Relaxed point defects in Si3N2O3 (Cmc21)

Each is one defect in a periodic cell, named by the atoms that it adds and removes. Nearby atoms may have rearranged, and its site needn't be the most stable one. Unless it was free, the lattice is the bulk crystal's, which may come from another functional.

One interstitial He atom (HeN16O24Si24), relaxed in r2SCAN with the lattice free:
65
Lattice="-7.0583 2.7566 4.8927 7.0859 2.8063 4.9044 0.0667 16.6814 9.8012" pbc="T T T"
O 1.328 0.961 1.185
Si 0.044 1.886 1.491
O 0.043 2.334 3.042
O -1.335 4.519 3.608
O 1.287 4.599 3.611
Si 0 3.685 3.933
O 0.007 3.242 5.484
N -3.33 4.906 5.479
N 3.323 4.909 5.472
O 0.01 8.803 5.503
O 5.794 3.865 6.051
O -1.318 6.602 6.065
O 1.291 6.553 6.055
Si 4.2 3.636 6.248
Si -2.914 6.396 6.25
Si -4.119 3.588 6.262
Si 2.891 6.388 6.261
Si 0.003 7.454 6.396
N -3.327 6.258 7.918
N 3.293 6.267 7.935
O 0.05 7.896 7.948
N -3.755 9.041 7.917
N 3.749 9.042 7.941
O 0.081 13.459 7.924
O 1.324 10.17 8.487
O -1.291 10.075 8.551
Si -4.171 7.547 8.697
Si 4.159 7.552 8.715
Si -2.885 10.309 8.711
Si 2.924 10.355 8.704
Si 0.053 9.245 8.844
Si 0.009 14.79 8.839
O 0.128 8.798 10.393
N -3.332 10.443 10.374
N 3.325 10.49 10.376
N -3.631 13.233 10.382
N 3.831 13.265 10.381
O -0.249 14.295 10.351
O 1.352 12.24 10.909
O -1.251 11.996 11.049
Si 2.938 11.992 11.146
Si -4.048 14.725 11.149
Si -2.865 11.905 11.173
Si 4.297 14.742 11.165
Si -0.017 12.996 11.29
He 1.713 14.78 11.34
O 0.055 13.489 12.828
N -3.666 14.592 12.826
N 3.851 14.62 12.832
N -3.242 17.371 12.813
N 3.409 17.393 12.843
O -1.219 15.713 13.403
O 1.403 15.689 13.492
Si -2.82 15.887 13.601
Si 3.006 15.904 13.628
O -5.679 18.377 13.573
Si -4.078 18.644 13.629
Si 4.258 18.701 13.594
Si 0.074 14.821 13.753
N -3.554 18.818 15.265
N 3.883 18.82 15.273
O 1.445 17.732 15.836
O -1.16 17.645 15.869
Si 0.119 18.572 16.175
O -1.206 21.29 18.215
